Relaxed structures from a DFT study of H2S adsorbed on hydroxylated hexagonal La2O3(0001), with 10.0 OH per nm²

They can include metastable forms and reference structures, such as a clean host or a free molecule. Learned potentials proposed many of the starting structures, and made any amorphous part.

A slab (H14La36O60S), relaxed in r2SCAN+rVV10 with the first 45 atoms held:
111
Lattice="11.7859 0 0 -5.893 10.2069 0 0 0 29" pbc="T T F"
O 1.963 1.134 5
O 5.891 1.134 5
O 9.82 1.134 5
O -0.001 4.536 5
O 3.927 4.536 5
O 7.856 4.536 5
O -1.966 7.938 5
O 1.963 7.938 5
O 5.891 7.938 5
La -0.001 2.267 5.603
La 3.928 2.267 5.603
La 7.856 2.267 5.603
La -1.965 5.67 5.603
La 1.963 5.67 5.603
La 5.892 5.67 5.603
La -3.93 9.072 5.603
La -0.001 9.072 5.603
La 3.928 9.072 5.603
O 3.926 0 7.106
O 7.855 0 7.106
O 11.784 0 7.106
O 1.962 3.402 7.106
O 5.891 3.402 7.106
O 9.82 3.402 7.106
O -0.002 6.805 7.106
O 3.926 6.805 7.106
O 7.855 6.805 7.106
La 1.96 1.131 8.585
La 5.888 1.131 8.585
La 9.817 1.131 8.585
La -0.005 4.533 8.585
La 3.924 4.533 8.585
La 7.853 4.533 8.585
La -1.969 7.936 8.585
La 1.96 7.936 8.585
La 5.888 7.936 8.585
O -0.004 2.265 9.241
O 3.924 2.265 9.241
O 7.853 2.265 9.241
O -1.968 5.668 9.241
O 1.96 5.668 9.241
O 5.889 5.668 9.241
O -3.933 9.07 9.241
O -0.004 9.07 9.241
O 3.924 9.07 9.241
O 5.879 1.047 11.015
O 1.893 1.159 11.037
O 9.891 1.182 11.046
O 5.886 7.931 10.963
O 3.973 4.574 11.103
O 7.784 4.577 11.078
O -1.919 7.878 11.12
O 1.941 7.901 11.129
O -0.006 4.564 11.256
La 3.907 2.217 11.674
La 7.851 2.223 11.677
La 5.889 5.78 11.739
La -3.964 9.075 11.747
La -0.001 9.066 11.652
La 3.988 9.111 11.744
La 0.005 2.25 11.795
La -2.069 5.635 11.764
La 2.041 5.64 11.757
O 5.859 2.802 13.194
O 6.01 9.872 13.233
O 2.493 3.188 13.319
O -4.049 7.136 13.293
O 4.037 7.279 13.319
O 3.641 0.151 13.406
O 8.138 0.237 13.383
O 9.156 3.257 13.351
H 5.869 3.667 13.678
O 0.036 8.649 13.984
O -1.686 5.838 14.154
O 1.724 5.8 14.152
O -0.097 2.373 14.328
O 5.839 5.19 14.272
La 5.877 0.77 14.708
La 1.934 1.302 14.714
La 5.9 7.831 14.741
La 9.643 1.418 14.83
La 8.056 4.707 14.841
La 3.666 4.577 14.867
La -2.002 8.007 14.941
La 2.102 8.004 14.879
La -0.008 4.633 15.207
O 4.142 2.224 15.677
O 7.345 2.479 15.808
O 4.333 9.445 15.775
O -4.095 9.399 15.868
O 3.925 6.617 16.26
O 7.921 6.686 16.3
O 0.087 6.896 16.289
O 1.832 3.533 16.385
O -1.925 3.587 16.372
O 1.681 9.948 16.379
O -1.111 9.667 16.536
H 7.535 1.937 16.587
H 4.177 2.308 16.636
H 3.843 9.405 16.606
H -4.082 8.92 16.702
H 6.275 3.565 17.005
H 0.932 9.785 16.972
H -1.814 10.128 17.001
H -0.023 7.35 17.129
H 5.316 5.3 17.201
H 7.847 6.473 17.235
H 3.778 6.83 17.185
H 2.086 3.433 17.306
H 9.541 3.536 17.276
S 5.7 4.286 18.019

A slab (H14La36O60S), relaxed in r2SCAN+rVV10 with the first 45 atoms held:
111
Lattice="11.7859 0 0 -5.893 10.2069 0 0 0 29" pbc="T T F"
O 1.963 1.134 5
O 5.891 1.134 5
O 9.82 1.134 5
O -0.001 4.536 5
O 3.927 4.536 5
O 7.856 4.536 5
O -1.966 7.938 5
O 1.963 7.938 5
O 5.891 7.938 5
La -0.001 2.267 5.603
La 3.928 2.267 5.603
La 7.856 2.267 5.603
La -1.965 5.67 5.603
La 1.963 5.67 5.603
La 5.892 5.67 5.603
La -3.93 9.072 5.603
La -0.001 9.072 5.603
La 3.928 9.072 5.603
O 3.926 0 7.106
O 7.855 0 7.106
O 11.784 0 7.106
O 1.962 3.402 7.106
O 5.891 3.402 7.106
O 9.82 3.402 7.106
O -0.002 6.805 7.106
O 3.926 6.805 7.106
O 7.855 6.805 7.106
La 1.96 1.131 8.585
La 5.888 1.131 8.585
La 9.817 1.131 8.585
La -0.005 4.533 8.585
La 3.924 4.533 8.585
La 7.853 4.533 8.585
La -1.969 7.936 8.585
La 1.96 7.936 8.585
La 5.888 7.936 8.585
O -0.004 2.265 9.241
O 3.924 2.265 9.241
O 7.853 2.265 9.241
O -1.968 5.668 9.241
O 1.96 5.668 9.241
O 5.889 5.668 9.241
O -3.933 9.07 9.241
O -0.004 9.07 9.241
O 3.924 9.07 9.241
O 1.89 1.149 11.039
O 5.876 1.056 11.015
O 9.893 1.185 11.045
O 5.88 7.936 10.961
O 3.967 4.563 11.114
O 7.773 4.563 11.081
O -1.9 7.871 11.112
O 1.947 7.923 11.132
O 0.001 4.56 11.253
La 3.897 2.212 11.678
La 7.855 2.214 11.712
La -2.069 5.626 11.742
La 2.043 5.658 11.746
La 5.884 5.778 11.732
La -3.947 9.05 11.723
La -0.002 9.084 11.667
La 3.988 9.123 11.749
La 0.003 2.257 11.795
O 5.811 2.772 13.239
O 2.432 3.143 13.328
O -4.034 7.091 13.286
O 4.061 7.3 13.296
O -5.667 9.86 13.258
O 3.621 0.081 13.384
O 8.168 0.29 13.426
O 9.171 3.277 13.366
H 5.875 3.654 13.69
O 0.069 8.717 14.004
O 1.766 5.809 14.118
O -1.615 5.878 14.093
O 5.834 5.188 14.242
O -0.117 2.35 14.351
La 1.862 1.153 14.611
La 5.893 7.779 14.728
La 5.877 0.803 14.825
La 8.074 4.765 14.804
La 3.67 4.529 14.857
La -1.953 8.016 14.903
La 2.124 8.009 14.906
La 9.608 1.458 14.954
La 0.024 4.627 15.121
O 3.987 2.188 15.725
O 4.3 9.384 15.688
O 7.355 2.567 15.758
O -4.125 9.358 15.952
O 3.919 6.574 16.219
O -3.831 6.714 16.339
O 0.106 6.891 16.253
O -1.954 3.779 16.368
O 1.684 9.958 16.391
O 1.881 3.829 16.606
H -4.028 8.652 16.607
H 3.943 9.351 16.584
O -1.137 9.642 16.561
H 3.742 2.272 16.653
H 7.46 2.372 16.696
H 0.993 9.8 17.049
H -1.883 10.062 17
H -0.023 7.337 17.096
H 0.726 0.363 17.2
H 3.933 6.668 17.174
H -2.04 3.656 17.317
H -3.738 6.473 17.265
H 0.833 2.357 17.365
H 1.953 4.302 17.441
S -0.018 1.355 17.767

A slab (H14La36O60S), relaxed in r2SCAN+rVV10 with the first 45 atoms held:
111
Lattice="11.7859 0 0 -5.893 10.2069 0 0 0 29" pbc="T T F"
O 1.963 1.134 5
O 5.891 1.134 5
O 9.82 1.134 5
O -0.001 4.536 5
O 3.927 4.536 5
O 7.856 4.536 5
O -1.966 7.938 5
O 1.963 7.938 5
O 5.891 7.938 5
La -0.001 2.267 5.603
La 3.928 2.267 5.603
La 7.856 2.267 5.603
La -1.965 5.67 5.603
La 1.963 5.67 5.603
La 5.892 5.67 5.603
La -3.93 9.072 5.603
La -0.001 9.072 5.603
La 3.928 9.072 5.603
O 3.926 0 7.106
O 7.855 0 7.106
O 11.784 0 7.106
O 1.962 3.402 7.106
O 5.891 3.402 7.106
O 9.82 3.402 7.106
O -0.002 6.805 7.106
O 3.926 6.805 7.106
O 7.855 6.805 7.106
La 1.96 1.131 8.585
La 5.888 1.131 8.585
La 9.817 1.131 8.585
La -0.005 4.533 8.585
La 3.924 4.533 8.585
La 7.853 4.533 8.585
La -1.969 7.936 8.585
La 1.96 7.936 8.585
La 5.888 7.936 8.585
O -0.004 2.265 9.241
O 3.924 2.265 9.241
O 7.853 2.265 9.241
O -1.968 5.668 9.241
O 1.96 5.668 9.241
O 5.889 5.668 9.241
O -3.933 9.07 9.241
O -0.004 9.07 9.241
O 3.924 9.07 9.241
O 5.875 1.045 11.015
O 1.894 1.164 11.044
O 9.888 1.185 11.042
O 5.887 7.934 10.964
O 3.975 4.573 11.097
O 7.781 4.576 11.082
O -1.92 7.875 11.118
O 1.941 7.896 11.133
O 0 4.566 11.262
La 3.908 2.223 11.682
La 7.845 2.219 11.678
La 5.885 5.783 11.738
La -3.961 9.077 11.745
La -0.001 9.064 11.652
La 3.984 9.115 11.741
La -0.002 2.251 11.789
La -2.066 5.632 11.758
La 2.051 5.635 11.777
O 5.863 2.782 13.213
O 6.023 9.883 13.238
O 2.524 3.191 13.349
O 9.145 3.25 13.347
O -4.045 7.14 13.306
O 4.039 7.314 13.322
O 3.636 0.131 13.402
O 8.14 0.234 13.386
H 5.858 3.662 13.672
O 0.03 8.641 13.98
O -1.689 5.825 14.148
O 5.831 5.186 14.245
O 1.747 5.791 14.172
O -0.105 2.389 14.313
La 5.871 0.755 14.717
La 1.916 1.293 14.69
La 5.894 7.836 14.739
La 9.644 1.417 14.835
La 8.053 4.697 14.819
La -2.008 7.999 14.925
La 2.107 8.001 14.882
La 3.694 4.563 14.955
La -0.001 4.637 15.209
O 4.116 2.169 15.695
O 7.334 2.477 15.837
O 4.405 9.495 15.801
O -4.066 9.38 15.871
O 3.863 6.698 16.208
O 7.868 6.617 16.348
O 0.044 6.89 16.29
O 1.819 3.51 16.415
O -1.93 3.589 16.359
O 1.695 9.963 16.368
O -1.1 9.633 16.547
H 7.546 1.896 16.583
H 3.914 9.379 16.623
H 4.07 2.219 16.654
H -4.122 8.991 16.748
H 6.308 3.465 16.978
H 0.973 9.795 16.991
H -1.83 10.092 16.972
H -0.054 7.394 17.104
H 3.888 6.681 17.168
H 9.513 3.528 17.255
H 6.207 5.396 17.3
H -3.702 6.613 17.285
H 1.983 3.42 17.357
S 5.617 4.301 17.835

A slab (H14La36O60S), relaxed in r2SCAN+rVV10 with the first 45 atoms held:
111
Lattice="11.7859 0 0 -5.893 10.2069 0 0 0 29" pbc="T T F"
O 1.963 1.134 5
O 5.891 1.134 5
O 9.82 1.134 5
O -0.001 4.536 5
O 3.927 4.536 5
O 7.856 4.536 5
O -1.966 7.938 5
O 1.963 7.938 5
O 5.891 7.938 5
La -0.001 2.267 5.603
La 3.928 2.267 5.603
La 7.856 2.267 5.603
La -1.965 5.67 5.603
La 1.963 5.67 5.603
La 5.892 5.67 5.603
La -3.93 9.072 5.603
La -0.001 9.072 5.603
La 3.928 9.072 5.603
O 3.926 0 7.106
O 7.855 0 7.106
O 11.784 0 7.106
O 1.962 3.402 7.106
O 5.891 3.402 7.106
O 9.82 3.402 7.106
O -0.002 6.805 7.106
O 3.926 6.805 7.106
O 7.855 6.805 7.106
La 1.96 1.131 8.585
La 5.888 1.131 8.585
La 9.817 1.131 8.585
La -0.005 4.533 8.585
La 3.924 4.533 8.585
La 7.853 4.533 8.585
La -1.969 7.936 8.585
La 1.96 7.936 8.585
La 5.888 7.936 8.585
O -0.004 2.265 9.241
O 3.924 2.265 9.241
O 7.853 2.265 9.241
O -1.968 5.668 9.241
O 1.96 5.668 9.241
O 5.889 5.668 9.241
O -3.933 9.07 9.241
O -0.004 9.07 9.241
O 3.924 9.07 9.241
O 5.885 1.043 11.028
O 1.893 1.165 11.039
O 9.884 1.169 11.044
O 5.886 7.934 10.958
O 3.98 4.571 11.09
O 7.781 4.572 11.076
O -1.92 7.888 11.123
O 1.935 7.907 11.14
O -0.002 4.559 11.255
La 3.905 2.222 11.669
La 7.866 2.227 11.686
La 2.046 5.637 11.742
La 5.889 5.781 11.731
La -3.973 9.084 11.746
La -0.006 9.065 11.661
La -0.008 2.244 11.805
La -2.065 5.628 11.755
La 3.996 9.107 11.751
O 5.862 2.816 13.192
O 5.989 9.87 13.207
O 2.503 3.205 13.321
O 9.227 3.276 13.304
O -4.05 7.171 13.297
O 4.046 7.256 13.311
O 3.665 0.197 13.423
O 8.116 0.262 13.466
H 5.879 3.69 13.668
O 0.028 8.704 14.029
O 1.731 5.83 14.118
O -1.674 5.885 14.115
O 5.857 5.196 14.242
O -0.055 2.361 14.336
La 5.878 0.824 14.678
La 1.969 1.337 14.739
La 5.905 7.809 14.734
La 8.077 4.695 14.833
La 9.691 1.44 14.882
La 3.689 4.611 14.856
La -2.015 8.015 14.943
La 2.1 7.975 14.883
La -0.008 4.641 15.149
O 4.196 2.294 15.707
O 7.437 2.413 15.722
O 4.164 9.349 15.694
O -4.146 9.411 15.86
O -1.949 3.791 16.326
O 3.875 6.58 16.258
O 7.905 6.683 16.277
O 0.051 6.89 16.256
O 1.853 3.553 16.368
H 7.707 2.255 16.64
O -1.155 9.708 16.582
H 4.125 2.31 16.666
H -4.12 8.992 16.726
H 4.117 9.305 16.658
O 1.357 9.665 16.69
H 0.398 9.643 16.991
H 9.791 3.247 17.128
H -1.795 10.151 17.143
H 7.972 6.509 17.22
H 3.847 6.71 17.209
H 0.029 7.191 17.169
H 1.879 3.482 17.325
H 1.945 10.19 17.302
S 9.504 1.059 18.058
H 8.894 1.892 18.918

A slab (H14La36O60S), relaxed in r2SCAN+rVV10 with the first 45 atoms held:
111
Lattice="11.7859 0 0 -5.893 10.2069 0 0 0 29" pbc="T T F"
O 1.963 1.134 5
O 5.891 1.134 5
O 9.82 1.134 5
O -0.001 4.536 5
O 3.927 4.536 5
O 7.856 4.536 5
O -1.966 7.938 5
O 1.963 7.938 5
O 5.891 7.938 5
La -0.001 2.267 5.603
La 3.928 2.267 5.603
La 7.856 2.267 5.603
La -1.965 5.67 5.603
La 1.963 5.67 5.603
La 5.892 5.67 5.603
La -3.93 9.072 5.603
La -0.001 9.072 5.603
La 3.928 9.072 5.603
O 3.926 0 7.106
O 7.855 0 7.106
O 11.784 0 7.106
O 1.962 3.402 7.106
O 5.891 3.402 7.106
O 9.82 3.402 7.106
O -0.002 6.805 7.106
O 3.926 6.805 7.106
O 7.855 6.805 7.106
La 1.96 1.131 8.585
La 5.888 1.131 8.585
La 9.817 1.131 8.585
La -0.005 4.533 8.585
La 3.924 4.533 8.585
La 7.853 4.533 8.585
La -1.969 7.936 8.585
La 1.96 7.936 8.585
La 5.888 7.936 8.585
O -0.004 2.265 9.241
O 3.924 2.265 9.241
O 7.853 2.265 9.241
O -1.968 5.668 9.241
O 1.96 5.668 9.241
O 5.889 5.668 9.241
O -3.933 9.07 9.241
O -0.004 9.07 9.241
O 3.924 9.07 9.241
O 1.928 1.14 10.959
O 5.893 1.072 11.01
O 9.85 1.133 10.97
O 5.888 7.988 10.983
O -0.013 4.596 11.133
O -1.943 7.912 11.119
O 1.928 7.904 11.105
O 3.97 4.545 11.222
O 7.817 4.543 11.195
La 3.886 2.186 11.697
La 7.893 2.195 11.682
La 0.008 2.254 11.711
La 1.999 5.644 11.72
La -2.019 5.652 11.741
La -3.95 9.101 11.743
La -0.003 9.097 11.684
La 3.937 9.08 11.713
La 5.9 5.823 11.791
O 5.921 2.737 13.234
O 8.145 0.084 13.307
O 3.607 0.161 13.311
O -0.028 0.309 13.275
O 2.101 3.043 13.288
O 9.662 3.044 13.314
O -4.134 7.205 13.272
O 4.099 7.182 13.288
H 5.9 3.617 13.702
O -0.034 8.669 14
O -1.705 5.788 14.103
O 1.622 5.808 14.067
O 5.902 5.105 14.288
La 9.85 1.103 14.661
La 3.612 4.573 14.714
La 5.9 0.751 14.821
La 2.016 1.201 14.789
La 8.155 4.516 14.798
La -2.078 7.949 14.944
La 2.042 7.949 14.907
La 5.885 7.49 14.958
La -0.02 4.657 15.306
O 4.175 2.358 15.595
O -4.248 9.18 15.65
O 7.776 2.259 15.664
O 4.243 9.184 15.744
O -0.09 2.164 15.819
O 3.848 6.479 16.197
O 7.857 6.483 16.205
O 0.028 6.912 16.258
O -1.407 9.78 16.388
O 1.51 9.799 16.434
H 7.796 1.873 16.549
H 3.906 2.192 16.513
O 2.053 4.128 16.466
O -2.069 4.346 16.632
H -4.139 9.246 16.61
H 0.243 2.034 16.728
H 3.948 9.132 16.66
H 0.787 9.55 17.026
H -2.008 10.18 17.041
H 2.056 3.4 17.108
H 3.564 6.151 17.057
H 8.193 6.169 17.052
H -0.038 7.078 17.203
H -2.087 3.669 17.313
S 2.039 1.14 17.953
H 2.817 1.898 18.743
